Relaxed point defects in YCuSe2 (P21/c)

Each is one defect in a periodic cell, named by the atoms that it adds and removes. Nearby atoms may have rearranged, and its site needn't be the most stable one. Unless it was free, the lattice is the bulk crystal's, which may come from another functional.

Se in place of one Y atom (Cu12Se25Y11, charge -2, atomic moments summing to 0.7 μB), loosely relaxed in r2SCAN:
48
Lattice="-6.6223 -7.2905 -0.111 0.896 -7.2905 -6.9942 5.7263 -7.2905 7.1052" pbc="T T T"
Y -0.668 -10.657 -5.798
Se -3.247 -11.793 -5.525
Cu -3.206 -17.149 -3.995
Cu -3.315 -9.816 -3.991
Se 1.115 -7.374 -3.823
Se 1.018 -9.766 -3.666
Se 0.03 -12.656 -3.524
Se -0.183 -4.943 -3.461
Cu -2.312 -12.049 -3.273
Y -1.048 -14.925 -2.213
Y -1.069 -7.564 -2.201
Se 3.007 -13.767 -1.966
Se -3.748 -6.471 -1.987
Se -3.592 -13.639 -1.922
Se -2.461 -17.383 -1.636
Se -2.484 -10.058 -1.631
Y -5.16 -11.181 -1.528
Y 1.548 -11.356 -1.354
Cu 2.877 -8.386 -0.375
Cu 2.85 -15.672 -0.298
Cu -3.836 -8.485 -0.293
Se 0.507 -16.182 -0.064
Se 0.536 -8.953 -0.146
Se -0.477 -5.678 -0.052
Se -0.485 -20.193 0.008
Se -0.451 -12.941 -0.029
Se 0.46 -1.724 -0.049
Cu -2.746 -13.507 0.34
Cu -2.857 -6.204 0.308
Cu 3.813 -13.416 0.374
Y -1.45 -10.566 1.317
Y 5.204 -10.591 1.415
Se 2.491 -11.742 1.539
Se 2.544 -4.552 1.537
Se -2.824 -8.154 1.888
Se 3.729 -15.382 1.995
Se 3.692 -8.158 2.003
Y 1.01 -7.024 2.029
Y 1.082 -14.22 2.09
Cu 2.364 -9.811 3.186
Se 0.073 -16.479 3.415
Se -0.851 -12.563 3.457
Se 0.041 -9.311 3.455
Cu 3.421 -4.807 3.837
Cu 3.197 -12.066 3.927
Y 4.82 -7.561 5.04
Se 3.21 -10.035 5.494
Y 0.569 -11.29 5.67

Se in place of one Cu atom (Cu11Se25Y12, charge +1), loosely relaxed in r2SCAN:
48
Lattice="-6.6223 -7.2905 -0.111 0.896 -7.2905 -6.9942 5.7263 -7.2905 7.1052" pbc="T T T"
Se -3.193 -11.884 -5.717
Y -0.607 -10.546 -5.666
Y -4.77 -14.291 -5.074
Cu -3.349 -17.054 -3.878
Cu -2.388 -12.504 -3.556
Se -0.016 -12.558 -3.49
Se 0.915 -9.292 -3.536
Se 0.061 -5.173 -3.48
Se -3.843 -10.204 -3.362
Y -0.945 -7.501 -2.214
Y -0.941 -14.895 -2.044
Se -3.657 -13.801 -1.996
Se 2.876 -13.704 -1.901
Se -2.474 -17.359 -1.592
Se -2.337 -9.948 -1.512
Y 1.457 -11.238 -1.373
Y -5.094 -11.467 -1.238
Cu -3.759 -8.45 -0.356
Cu 2.892 -15.725 -0.273
Cu 2.806 -8.435 -0.279
Se 0.533 -1.664 -0.083
Se -0.48 -20.164 -0.017
Se 0.559 -16.246 0.021
Se -0.503 -12.896 0.029
Se 0.437 -8.938 -0.025
Se -0.527 -5.675 0.043
Cu -2.831 -6.224 0.142
Cu -2.841 -13.449 0.3
Cu 3.796 -13.439 0.412
Y 5.102 -10.59 1.389
Y -1.454 -10.617 1.489
Se 2.473 -11.727 1.556
Se 2.495 -4.495 1.634
Se 3.814 -15.316 1.94
Se -2.942 -8.12 1.923
Se 3.666 -8.121 2.004
Y 1.109 -14.216 2.086
Y 1.012 -6.959 2.153
Cu 2.364 -9.79 3.204
Se -0.291 -16.333 3.385
Se -0.919 -12.577 3.519
Se 0.024 -9.266 3.507
Cu 3.402 -12.041 3.836
Cu 3.345 -4.757 3.943
Se 2.078 -13.76 4.958
Y 4.601 -7.515 5.098
Se 3.257 -10.083 5.49
Y 0.617 -11.268 5.577

Y in place of one Se atom (Cu12Se23Y13, charge +1), relaxed in r2SCAN:
48
Lattice="-6.6223 -7.2905 -0.111 0.896 -7.2905 -6.9942 5.7263 -7.2905 7.1052" pbc="T T T"
Y -0.651 -10.588 -5.67
Se -3.274 -11.755 -5.489
Y -4.801 -14.165 -5.248
Cu -3.4 -17.232 -4.14
Cu -3.342 -9.878 -3.845
Se -0.04 -12.445 -3.595
Se 0.922 -9.177 -3.549
Se 0.057 -5.424 -3.392
Cu -2.942 -12.627 -3.139
Y -0.74 -14.742 -2.194
Y -1.269 -7.657 -2.121
Se 2.887 -13.747 -1.906
Se -2.523 -17.219 -1.743
Y 2.371 -7.703 -1.655
Y 1.519 -11.29 -1.469
Y -5.201 -11.231 -1.465
Se -2.54 -10.14 -1.533
Cu -2.75 -12.901 -0.691
Cu -3.774 -8.455 -0.349
Cu 2.787 -15.693 -0.237
Se -0.632 -20.103 -0.065
Se -0.384 -12.787 0.006
Se 0.504 -8.901 -0.014
Se -0.513 -5.67 -0.001
Se 0.456 -1.634 -0.035
Se 0.398 -16.187 0.051
Cu -2.156 -15.109 0.126
Cu -2.871 -6.18 0.321
Cu 3.696 -13.446 0.414
Se -4.031 -11.906 1.301
Y -1.488 -10.553 1.376
Se 2.492 -11.777 1.65
Y 5.122 -10.622 1.655
Se -3.026 -8.054 1.986
Se 3.637 -15.412 2.074
Y 1.036 -6.923 2.139
Y 0.984 -14.221 2.159
Se 3.626 -8.179 2.344
Cu 2.354 -9.934 3.295
Se 0.037 -16.579 3.536
Se -0.969 -12.578 3.491
Se 0.038 -9.302 3.451
Cu 3.382 -12.147 3.943
Cu 3.297 -4.738 3.889
Y 4.654 -7.621 4.987
Se 1.931 -13.708 5.139
Y 0.487 -11.206 5.613
Se 3.18 -10.11 5.616

Y in place of one Se atom (Cu12Se23Y13, charge +3), relaxed in r2SCAN:
48
Lattice="-6.6223 -7.2905 -0.111 0.896 -7.2905 -6.9942 5.7263 -7.2905 7.1052" pbc="T T T"
Y -0.612 -10.573 -5.665
Se -3.217 -11.775 -5.39
Y -4.821 -14.148 -5.293
Cu -3.393 -17.178 -4.088
Cu -3.291 -9.82 -3.855
Se -0.097 -12.53 -3.599
Se 0.93 -9.149 -3.525
Se 0.13 -5.403 -3.391
Cu -2.739 -12.719 -3.137
Y -1.289 -7.622 -2.204
Y -0.67 -14.817 -2.069
Se 2.916 -13.695 -1.926
Se -2.572 -17.13 -1.644
Y 2.327 -7.626 -1.633
Y 1.384 -11.342 -1.544
Y -5.209 -11.143 -1.468
Se -2.531 -10.091 -1.518
Cu -2.745 -12.677 -0.744
Cu 2.888 -15.685 -0.26
Cu -3.757 -8.419 -0.304
Se -0.58 -20.061 -0.123
Se 0.562 -16.226 0.05
Se -0.438 -12.844 0.017
Se 0.454 -8.907 -0.015
Se -0.449 -5.67 -0.018
Se 0.456 -1.59 -0.049
Cu -2.825 -6.155 0.317
Cu 3.756 -13.417 0.37
Cu 2.659 -9.635 0.59
Se -4.071 -11.795 1.346
Y -1.499 -10.522 1.421
Y 5.301 -10.589 1.648
Se 2.612 -11.774 1.698
Se 3.695 -15.37 2.049
Se 3.757 -8.022 1.965
Y 1.016 -14.207 2.129
Se -3.029 -8.011 2.056
Y 1.087 -6.876 2.154
Cu 2.517 -9.628 3.286
Se 0.091 -16.501 3.543
Se -0.933 -12.517 3.467
Se 0.113 -9.237 3.451
Cu 3.328 -4.751 3.848
Cu 3.443 -12.012 4
Y 4.687 -7.576 4.923
Se 1.976 -13.667 5.134
Y 0.568 -11.189 5.566
Se 3.272 -10.077 5.566

Y in place of one Se atom (Cu12Se23Y13, charge +5), relaxed in r2SCAN:
48
Lattice="-6.6223 -7.2905 -0.111 0.896 -7.2905 -6.9942 5.7263 -7.2905 7.1052" pbc="T T T"
Y -0.562 -10.497 -5.924
Se -3.098 -11.92 -5.653
Y -4.752 -14.19 -5.095
Y -4.186 -9.962 -4.259
Cu -3.441 -17.041 -3.928
Se 0.844 -9.171 -3.654
Se 0.204 -4.562 -3.551
Se -0.052 -12.61 -3.517
Cu -2.469 -12.399 -3.352
Cu -0.936 -10.507 -2.956
Y -1.047 -7.533 -2.158
Y -1.024 -14.854 -1.985
Se -3.761 -13.877 -2.026
Se 2.719 -13.751 -1.805
Se -2.529 -17.321 -1.654
Se -2.785 -10.022 -1.741
Y 1.47 -11.249 -1.307
Y 1.564 -4.275 -0.955
Cu -3.893 -8.336 -0.423
Se 0.46 -1.677 -0.391
Cu 2.741 -15.73 -0.218
Cu 2.753 -8.461 -0.234
Se -0.64 -20.248 0.02
Se -0.685 -12.79 -0.044
Se 0.379 -8.943 -0.027
Se -0.572 -5.699 -0.011
Cu -2.851 -6.233 0.067
Cu -2.976 -13.489 0.347
Se 0.417 -16.231 0.393
Cu 3.634 -13.458 0.508
Y 4.815 -10.585 1.18
Y -1.566 -10.548 1.473
Se 2.344 -11.632 1.581
Se 2.389 -4.522 1.714
Se -3.044 -8.102 1.833
Y 0.871 -13.831 2.045
Se 3.518 -15.363 2.092
Se 3.67 -8.106 2.104
Y 0.947 -7.019 2.127
Cu 2.253 -9.703 3.257
Se -1.091 -12.573 3.58
Se -0.093 -9.257 3.602
Cu 3.45 -11.959 3.799
Cu 3.182 -4.774 4.003
Se 2.021 -13.657 4.885
Y 4.37 -7.545 5.01
Se 3.073 -10.083 5.529
Y 0.444 -11.3 5.635

Y in place of one Se atom (Cu12Se23Y13, charge -1, atomic moments summing to 1.4 μB), relaxed in r2SCAN:
48
Lattice="-6.6223 -7.2905 -0.111 0.896 -7.2905 -6.9942 5.7263 -7.2905 7.1052" pbc="T T T"
Y -0.583 -10.613 -5.664
Se -3.209 -11.75 -5.567
Y -4.657 -14.191 -5.242
Cu -3.363 -17.17 -4.083
Cu -3.323 -9.918 -3.886
Se 0.013 -12.537 -3.615
Se 0.91 -9.216 -3.588
Se 0.151 -5.448 -3.392
Cu -2.843 -12.571 -3.132
Y -0.94 -14.752 -2.172
Y -1.226 -7.693 -2.123
Se 2.936 -13.693 -1.89
Y 2.105 -7.413 -1.794
Se -2.619 -17.087 -1.648
Se -2.516 -10.147 -1.588
Y -5.133 -11.192 -1.472
Y 1.503 -11.217 -1.518
Cu -2.799 -12.921 -0.653
Cu -3.754 -8.439 -0.435
Cu 2.806 -15.674 -0.262
Se -0.582 -20.099 -0.038
Se 0.423 -16.178 0.02
Se -0.386 -12.799 -0.029
Se 0.49 -8.961 -0.007
Se -0.441 -5.687 -0.034
Se 0.486 -1.636 -0.034
Cu -2.605 -15.196 0.092
Cu -2.801 -6.185 0.276
Cu 3.736 -13.451 0.429
Se -3.992 -11.887 1.359
Y -1.454 -10.563 1.394
Y 5.161 -10.615 1.645
Se 2.53 -11.781 1.674
Se -2.935 -8.103 1.869
Se 3.655 -15.429 2.058
Y 0.998 -14.226 2.115
Y 1.112 -6.969 2.064
Se 3.67 -8.227 2.437
Cu 2.336 -9.961 3.347
Se 0.065 -16.567 3.514
Se -0.929 -12.58 3.506
Se 0.026 -9.269 3.498
Cu 3.473 -12.156 3.938
Cu 3.337 -4.68 3.909
Y 4.683 -7.594 5.033
Se 1.963 -13.704 5.092
Y 0.534 -11.206 5.635
Se 3.229 -10.107 5.635

Y in place of one Se atom (Cu12Se23Y13, charge +2, atomic moments summing to 0.6 μB), loosely relaxed in r2SCAN:
48
Lattice="-6.6223 -7.2905 -0.111 0.896 -7.2905 -6.9942 5.7263 -7.2905 7.1052" pbc="T T T"
Y -0.6 -10.566 -5.666
Se -3.223 -11.738 -5.476
Y -4.755 -14.152 -5.238
Cu -3.396 -17.171 -4.095
Cu -3.295 -9.837 -3.861
Se -0.114 -12.528 -3.593
Se 0.92 -9.17 -3.532
Se 0.12 -5.399 -3.372
Cu -2.804 -12.697 -3.175
Y -1.257 -7.623 -2.176
Y -0.708 -14.796 -2.064
Se 2.922 -13.694 -1.928
Se -2.567 -17.131 -1.657
Y 2.29 -7.568 -1.66
Y 1.396 -11.322 -1.555
Y -5.195 -11.149 -1.46
Se -2.532 -10.104 -1.532
Cu -2.727 -12.721 -0.749
Cu 2.881 -15.684 -0.257
Cu -3.751 -8.418 -0.328
Se -0.566 -20.081 -0.088
Se -0.414 -12.823 0.023
Se 0.448 -8.903 -0.012
Se -0.456 -5.658 0.002
Se 0.469 -1.582 -0.039
Se 0.544 -16.206 0.053
Cu -2.825 -6.15 0.302
Cu 3.761 -13.422 0.376
Cu 2.665 -9.617 0.579
Se -4.059 -11.81 1.342
Y -1.485 -10.524 1.417
Y 5.292 -10.603 1.647
Se 2.605 -11.772 1.689
Se -2.986 -8.041 2.008
Se 3.754 -8.034 1.992
Se 3.687 -15.371 2.055
Y 1.015 -14.211 2.137
Y 1.069 -6.893 2.166
Cu 2.5 -9.644 3.29
Se 0.082 -16.514 3.54
Se -0.932 -12.526 3.486
Se 0.098 -9.253 3.474
Cu 3.326 -4.734 3.855
Cu 3.45 -12.015 3.99
Y 4.69 -7.58 4.941
Se 1.982 -13.668 5.115
Y 0.568 -11.192 5.594
Se 3.271 -10.072 5.568

Y in place of one Se atom (Cu12Se23Y13, charge +4, atomic moments summing to 0.6 μB), loosely relaxed in r2SCAN:
48
Lattice="-6.6223 -7.2905 -0.111 0.896 -7.2905 -6.9942 5.7263 -7.2905 7.1052" pbc="T T T"
Y -0.622 -10.471 -5.9
Se -3.138 -11.861 -5.622
Y -4.751 -14.167 -5.098
Y -4.289 -9.842 -4.157
Cu -3.454 -17.033 -3.909
Se 0.836 -9.154 -3.663
Se -0.05 -12.608 -3.499
Se 0.177 -4.639 -3.545
Cu -2.464 -12.395 -3.369
Cu -0.935 -10.499 -2.92
Y -1.072 -7.531 -2.158
Y -1.024 -14.879 -1.999
Se -3.755 -13.874 -2.035
Se 2.79 -13.773 -1.848
Se -2.798 -10.046 -1.676
Se -2.541 -17.334 -1.644
Y 1.494 -11.292 -1.288
Y 1.533 -4.29 -0.922
Cu -3.891 -8.295 -0.429
Cu 2.749 -8.46 -0.252
Se 0.46 -1.684 -0.327
Cu 2.761 -15.717 -0.248
Se 0.382 -8.942 -0.05
Se -0.626 -20.251 -0.013
Se -0.683 -12.797 -0.047
Se -0.575 -5.699 0.013
Cu -2.874 -6.182 0.119
Se 0.426 -16.283 0.281
Cu -2.98 -13.479 0.329
Cu 3.644 -13.469 0.49
Y 4.825 -10.597 1.205
Y -1.562 -10.529 1.443
Se 2.338 -11.696 1.592
Se 2.41 -4.516 1.717
Se -3.049 -8.093 1.858
Se 3.495 -15.37 2.081
Y 0.771 -13.957 2.057
Se 3.667 -8.105 2.062
Y 0.971 -7.013 2.123
Cu 2.273 -9.728 3.218
Se -1.08 -12.507 3.558
Se -0.07 -9.248 3.563
Cu 3.451 -11.965 3.824
Cu 3.203 -4.766 4.001
Se 2.028 -13.647 4.923
Y 4.495 -7.574 4.935
Se 3.106 -10.067 5.504
Y 0.478 -11.274 5.639

Y in place of one Se atom (Cu12Se23Y13, charge -2, atomic moments summing to 0.7 μB), relaxed in r2SCAN:
48
Lattice="-6.6223 -7.2905 -0.111 0.896 -7.2905 -6.9942 5.7263 -7.2905 7.1052" pbc="T T T"
Se -3.229 -11.757 -5.588
Y -0.606 -10.602 -5.64
Y -4.655 -14.189 -5.243
Se -2.057 -8.156 -5.003
Cu -3.37 -17.178 -4.096
Cu -3.316 -9.942 -3.877
Se 0.004 -12.54 -3.61
Se 0.909 -9.218 -3.583
Se 0.148 -5.472 -3.389
Cu -2.835 -12.562 -3.089
Y -0.901 -14.745 -2.136
Y -1.254 -7.691 -2.098
Se 2.927 -13.675 -1.955
Y 2.136 -7.436 -1.803
Se -2.591 -17.092 -1.612
Se -2.525 -10.136 -1.561
Y -5.139 -11.212 -1.477
Y 1.534 -11.22 -1.536
Cu -2.806 -12.971 -0.632
Cu -3.763 -8.416 -0.423
Cu 2.813 -15.654 -0.261
Se -0.591 -20.097 -0.044
Se 0.451 -16.191 0.029
Se -0.377 -12.775 -0.036
Se 0.484 -8.946 -0.017
Se -0.468 -5.672 -0.033
Se 0.483 -1.638 -0.034
Cu -2.637 -15.248 0.092
Cu -2.818 -6.191 0.287
Cu 3.732 -13.474 0.426
Se -3.996 -11.876 1.311
Y -1.472 -10.552 1.406
Se 2.539 -11.78 1.645
Y 5.166 -10.612 1.65
Se -2.94 -8.103 1.909
Y 1.134 -6.949 2.039
Y 1.032 -14.224 2.092
Se 3.679 -8.223 2.446
Cu 2.341 -9.965 3.343
Se 0.07 -16.562 3.526
Se -0.933 -12.579 3.484
Se 0.035 -9.252 3.492
Cu 3.476 -12.134 3.93
Cu 3.324 -4.676 3.878
Se 1.958 -13.697 5.055
Y 4.661 -7.582 5.051
Y 0.537 -11.217 5.607
Se 3.222 -10.088 5.645

Y in place of one Cu atom (Cu11Se24Y13, charge +2), loosely relaxed in r2SCAN:
48
Lattice="-6.6223 -7.2905 -0.111 0.896 -7.2905 -6.9942 5.7263 -7.2905 7.1052" pbc="T T T"
Se -2.952 -12.072 -5.616
Y -0.306 -10.693 -5.635
Y -4.71 -14.313 -4.989
Y -3.668 -9.828 -4.469
Cu -3.312 -17.077 -3.862
Se 0.032 -12.622 -3.462
Se 0.959 -9.308 -3.482
Se 0.045 -5.229 -3.496
Cu -2.309 -12.175 -3.201
Y -0.944 -7.604 -2.169
Y -1.004 -14.91 -2.066
Se -3.686 -13.795 -2.043
Se 2.861 -13.731 -1.846
Se -2.528 -10.109 -1.842
Se -2.458 -17.366 -1.55
Y -5.13 -11.337 -1.414
Y 1.464 -11.251 -1.344
Cu -3.751 -8.519 -0.469
Cu 2.904 -15.698 -0.266
Cu 2.801 -8.445 -0.276
Se -0.594 -12.888 -0.015
Se 0.437 -8.971 0.002
Se -0.415 -5.713 -0.02
Se 0.537 -1.62 -0.017
Se -0.468 -20.156 0.063
Cu -2.688 -6.372 0.091
Se 0.603 -16.264 0.208
Cu -2.954 -13.431 0.282
Cu 3.768 -13.374 0.413
Y -1.503 -10.597 1.434
Y 5.008 -10.558 1.467
Se 2.43 -11.729 1.608
Se 2.424 -4.475 1.621
Se -2.921 -8.161 1.871
Se 3.886 -15.284 1.972
Se 3.632 -8.079 2.02
Y 0.852 -13.98 2.142
Y 1.001 -7.017 2.134
Cu 2.372 -9.754 3.282
Se -0.297 -16.472 3.614
Se -1.014 -12.534 3.582
Se 0.004 -9.297 3.566
Cu 3.394 -12.041 3.885
Cu 3.257 -4.769 3.937
Se 2.06 -13.758 4.973
Y 4.581 -7.531 5.118
Y 0.61 -11.29 5.629
Se 3.26 -10.109 5.556

Y in place of one Cu atom (Cu11Se24Y13, charge +1, atomic moments summing to 0.7 μB), loosely relaxed in r2SCAN:
48
Lattice="-6.6223 -7.2905 -0.111 0.896 -7.2905 -6.9942 5.7263 -7.2905 7.1052" pbc="T T T"
Se -2.984 -12.051 -5.595
Y -0.35 -10.657 -5.637
Se -1.706 -8.039 -5.181
Y -4.729 -14.322 -4.993
Y -3.685 -9.734 -4.471
Cu -3.304 -17.079 -3.865
Se 0.029 -12.618 -3.467
Se 0.971 -9.327 -3.471
Se 0.031 -5.251 -3.494
Cu -2.313 -12.166 -3.208
Y -0.967 -7.618 -2.183
Y -0.998 -14.898 -2.054
Se -3.666 -6.481 -2.133
Se -3.679 -13.791 -2.043
Se 2.866 -13.73 -1.848
Se -2.533 -10.113 -1.829
Se -2.464 -17.362 -1.55
Y -5.146 -11.331 -1.434
Y 1.47 -11.259 -1.335
Cu -3.739 -8.531 -0.451
Cu 2.801 -8.438 -0.278
Cu 2.891 -15.682 -0.247
Se -0.57 -12.9 -0.001
Se 0.433 -8.965 -0.006
Se -0.425 -5.703 -0.023
Se 0.544 -1.622 -0.018
Se -0.463 -20.15 0.062
Cu -2.715 -6.346 0.096
Se 0.584 -16.273 0.18
Cu -2.927 -13.432 0.281
Cu 3.76 -13.381 0.427
Y -1.491 -10.609 1.438
Y 5.008 -10.56 1.48
Se 2.439 -11.717 1.601
Se 2.437 -4.473 1.605
Se -2.92 -8.157 1.869
Se 3.626 -8.076 2.019
Y 1 -7.007 2.128
Y 0.914 -14.045 2.179
Cu 2.362 -9.764 3.269
Se -0.344 -16.531 3.633
Se -1.01 -12.526 3.583
Se 0.003 -9.284 3.556
Cu 3.382 -12.049 3.886
Cu 3.262 -4.774 3.925
Y 4.597 -7.519 5.112
Y 0.602 -11.282 5.642
Se 3.233 -10.103 5.551

Cu in place of one Se atom (Cu13Se23Y12, charge +1), loosely relaxed in r2SCAN:
48
Lattice="-6.6223 -7.2905 -0.111 0.896 -7.2905 -6.9942 5.7263 -7.2905 7.1052" pbc="T T T"
Y -0.603 -10.605 -5.563
Se -3.247 -11.818 -5.382
Y -4.752 -14.27 -5.144
Cu -3.33 -17.168 -3.946
Cu -3.361 -9.831 -3.86
Se 0.983 -9.211 -3.468
Se -0.117 -12.557 -3.445
Se 0.1 -5.373 -3.424
Cu -2.603 -12.293 -2.965
Y -0.971 -14.955 -2.104
Cu -4.139 -14.007 -2.085
Y -1.071 -7.643 -2.107
Se -3.695 -6.443 -1.994
Se 2.914 -13.731 -1.92
Se -2.503 -17.347 -1.622
Se -2.516 -10.144 -1.557
Y 1.456 -11.281 -1.387
Y -5.213 -11.206 -1.415
Cu -3.789 -8.431 -0.392
Cu 2.86 -15.702 -0.273
Cu 2.875 -8.425 -0.259
Cu -2.893 -13.343 -0.12
Se -0.531 -20.176 -0.029
Se 0.515 -16.25 0.004
Se -0.514 -12.941 0.01
Se 0.506 -8.921 -0.03
Se -0.538 -5.633 0.036
Se 0.447 -1.629 -0.015
Cu -2.891 -6.167 0.325
Cu 3.759 -13.446 0.39
Y -1.475 -10.594 1.371
Y 5.162 -10.599 1.512
Se 2.496 -4.521 1.517
Se 2.51 -11.782 1.622
Se -2.98 -8.117 1.953
Se 3.698 -8.08 1.978
Se 3.685 -15.426 2.051
Y 1.013 -14.265 2.128
Y 1.013 -6.949 2.105
Cu 2.437 -9.767 3.195
Se 0.002 -16.584 3.501
Se -0.913 -12.564 3.493
Se 0.042 -9.285 3.467
Cu 3.344 -4.811 3.846
Cu 3.411 -12.082 3.912
Y 4.676 -7.598 4.955
Se 3.229 -10.102 5.515
Y 0.566 -11.25 5.599

Cu in place of one Se atom (Cu13Se23Y12, charge +3), loosely relaxed in r2SCAN:
48
Lattice="-6.6223 -7.2905 -0.111 0.896 -7.2905 -6.9942 5.7263 -7.2905 7.1052" pbc="T T T"
Y -0.477 -10.558 -5.686
Se -3.176 -11.72 -5.602
Y -4.559 -14.153 -4.989
Cu -3.314 -17.012 -3.958
Cu -2.923 -9.93 -3.975
Se 0.043 -12.548 -3.569
Se 0.971 -9.176 -3.649
Se 0.154 -4.834 -3.534
Cu -2.308 -12.236 -3.329
Y -0.971 -7.515 -2.234
Se -3.548 -13.871 -2.07
Y -0.847 -14.854 -2.03
Se 2.815 -13.657 -1.888
Se -2.419 -17.338 -1.654
Se -2.361 -10.016 -1.695
Cu -0.77 -3.738 -1.597
Y 1.431 -11.135 -1.473
Y -4.668 -11.477 -1.258
Cu -3.783 -8.38 -0.575
Se 0.513 -1.789 -0.505
Cu 2.762 -15.567 -0.193
Cu 2.919 -8.461 -0.227
Se 0.542 -8.851 -0.067
Se -0.492 -5.632 -0.085
Se -0.502 -20.306 0.046
Se -0.472 -12.853 -0.011
Cu -2.842 -6.154 0.207
Se 0.499 -16.226 0.265
Cu -2.78 -13.49 0.335
Cu 3.76 -13.373 0.383
Y 5.013 -10.611 1.259
Y -1.416 -10.549 1.359
Se 2.416 -11.694 1.518
Se 2.527 -4.497 1.609
Se -2.928 -8.118 1.736
Se 3.713 -15.322 2.04
Y 1.073 -14.056 2.122
Se 3.8 -8.118 2.086
Y 1.046 -6.973 2.109
Cu 2.331 -9.767 3.102
Se -0.963 -12.598 3.51
Se -0.009 -9.272 3.503
Cu 3.417 -12.113 3.701
Cu 3.321 -4.712 3.928
Se 2.037 -13.67 4.962
Y 4.469 -7.506 4.98
Se 2.947 -9.938 5.444
Y 0.447 -11.274 5.629

Cu in place of one Se atom (Cu13Se23Y12, charge -1), relaxed in r2SCAN:
48
Lattice="-6.6223 -7.2905 -0.111 0.896 -7.2905 -6.9942 5.7263 -7.2905 7.1052" pbc="T T T"
Se -3.247 -11.712 -5.645
Y -0.57 -10.585 -5.622
Y -4.651 -14.19 -5.045
Cu -3.316 -17.08 -3.895
Cu -3.341 -9.859 -3.888
Se -0.081 -12.532 -3.511
Se 0.965 -9.198 -3.484
Se 0.039 -5.341 -3.429
Cu -2.606 -12.317 -3.326
Y -1.154 -14.831 -2.105
Cu -3.857 -13.902 -2.1
Y -1.02 -7.635 -2.069
Se -3.688 -6.469 -2.044
Se 2.903 -13.728 -1.906
Se -2.56 -17.323 -1.571
Se -2.462 -10.16 -1.62
Y -5.067 -11.338 -1.464
Y 1.426 -11.258 -1.392
Cu -3.729 -8.461 -0.439
Cu 2.812 -15.703 -0.28
Cu 2.805 -8.291 -0.279
Se -0.54 -20.206 -0.001
Se 0.447 -16.211 -0.019
Se -0.561 -12.918 0.013
Se 0.482 -8.994 0.02
Se -0.511 -5.645 0.025
Se 0.525 -1.667 -0.036
Cu -2.962 -13.428 0.139
Cu -2.861 -6.171 0.272
Cu 3.747 -13.469 0.417
Y -1.491 -10.618 1.412
Y 5.124 -10.603 1.523
Se 2.467 -11.799 1.623
Se 2.489 -4.496 1.611
Se -2.922 -8.122 1.884
Se 3.671 -15.428 2.038
Y 0.987 -14.29 2.105
Y 1.056 -6.973 2.079
Se 3.677 -8.194 2.166
Cu 2.332 -9.843 3.286
Se 0.032 -16.612 3.497
Se -0.918 -12.603 3.521
Se -0.027 -9.268 3.52
Cu 3.389 -12.089 3.904
Cu 3.349 -4.749 3.933
Y 4.667 -7.654 4.966
Y 0.566 -11.257 5.629
Se 3.239 -10.103 5.568

Cu in place of one Y atom (Cu13Se24Y11, charge -2), loosely relaxed in r2SCAN:
48
Lattice="-6.6223 -7.2905 -0.111 0.896 -7.2905 -6.9942 5.7263 -7.2905 7.1052" pbc="T T T"
Y -0.627 -10.594 -5.623
Se -3.227 -11.749 -5.519
Cu -4.332 -15.516 -5.297
Cu -3.35 -9.807 -3.949
Cu -3.29 -17.108 -3.771
Se -0.019 -12.574 -3.479
Se 0.891 -9.281 -3.505
Se -0.045 -5.249 -3.502
Cu -2.391 -12.055 -3.223
Y -0.988 -7.532 -2.182
Y -1.076 -14.87 -2.127
Se -3.689 -13.728 -1.984
Se -3.687 -6.425 -2.01
Se 2.917 -13.701 -1.927
Y -5.16 -11.293 -1.573
Se -2.49 -10.04 -1.606
Se -2.492 -17.368 -1.531
Y 1.449 -11.224 -1.392
Cu -3.834 -8.396 -0.42
Cu 2.806 -15.647 -0.29
Cu 2.835 -8.381 -0.275
Se 0.398 -1.749 -0.133
Se -0.487 -20.246 0.022
Se 0.464 -16.187 -0.015
Se -0.496 -12.899 0.02
Se 0.486 -8.909 -0.023
Se -0.486 -5.629 0.014
Cu -2.868 -13.409 0.269
Cu -2.858 -6.163 0.316
Cu 3.798 -13.42 0.399
Y -1.488 -10.558 1.373
Y 5.187 -10.668 1.51
Se 2.471 -11.751 1.587
Se 2.487 -4.458 1.612
Se 3.685 -15.366 2.019
Se -2.87 -8.098 1.95
Y 1.04 -14.236 2.118
Se 3.683 -8.117 2.053
Y 1.017 -6.957 2.124
Cu 2.342 -9.799 3.21
Se 0.019 -16.528 3.453
Se -0.881 -12.541 3.499
Se -0.004 -9.27 3.496
Cu 3.37 -12.011 3.943
Cu 3.382 -4.774 3.891
Y 4.692 -7.548 4.984
Se 3.184 -10.03 5.515
Y 0.562 -11.282 5.708

Cu in place of one Y atom (Cu13Se24Y11, charge -1, atomic moments summing to 0.8 μB), loosely relaxed in r2SCAN:
48
Lattice="-6.6223 -7.2905 -0.111 0.896 -7.2905 -6.9942 5.7263 -7.2905 7.1052" pbc="T T T"
Y -0.605 -10.587 -5.634
Se -3.23 -11.734 -5.509
Cu -4.361 -15.498 -5.294
Cu -3.351 -9.801 -3.954
Cu -3.292 -17.105 -3.785
Se -0.028 -12.567 -3.481
Se 0.896 -9.278 -3.52
Se -0.064 -5.256 -3.507
Cu -2.402 -12.061 -3.222
Y -0.978 -7.531 -2.173
Y -1.049 -14.868 -2.111
Se -3.677 -13.728 -1.974
Se -3.685 -6.428 -1.979
Se 2.924 -13.701 -1.917
Se -2.487 -17.363 -1.55
Y -5.167 -11.315 -1.567
Se -2.494 -10.055 -1.627
Y 1.455 -11.229 -1.381
Cu -3.805 -8.415 -0.392
Cu 2.807 -15.65 -0.303
Cu 2.839 -8.382 -0.28
Se 0.424 -1.744 -0.15
Se -0.478 -20.255 0.041
Se 0.471 -16.188 -0.009
Se -0.498 -12.902 0.016
Se 0.488 -8.914 -0.022
Se -0.489 -5.636 0.017
Cu -2.867 -13.412 0.281
Cu -2.854 -6.142 0.334
Cu 3.8 -13.414 0.391
Y -1.473 -10.567 1.374
Y 5.185 -10.661 1.505
Se 2.471 -11.755 1.599
Se 2.482 -4.45 1.608
Se -2.892 -8.095 1.924
Se 3.677 -15.374 1.991
Se 3.674 -8.123 2.037
Y 1.026 -14.231 2.124
Y 1.018 -6.95 2.121
Cu 2.339 -9.795 3.206
Se 0.021 -16.54 3.466
Se -0.891 -12.539 3.5
Se -0.003 -9.26 3.496
Cu 3.374 -4.771 3.887
Cu 3.36 -12.011 3.961
Y 4.694 -7.539 4.981
Se 3.188 -10.042 5.507
Y 0.539 -11.279 5.702
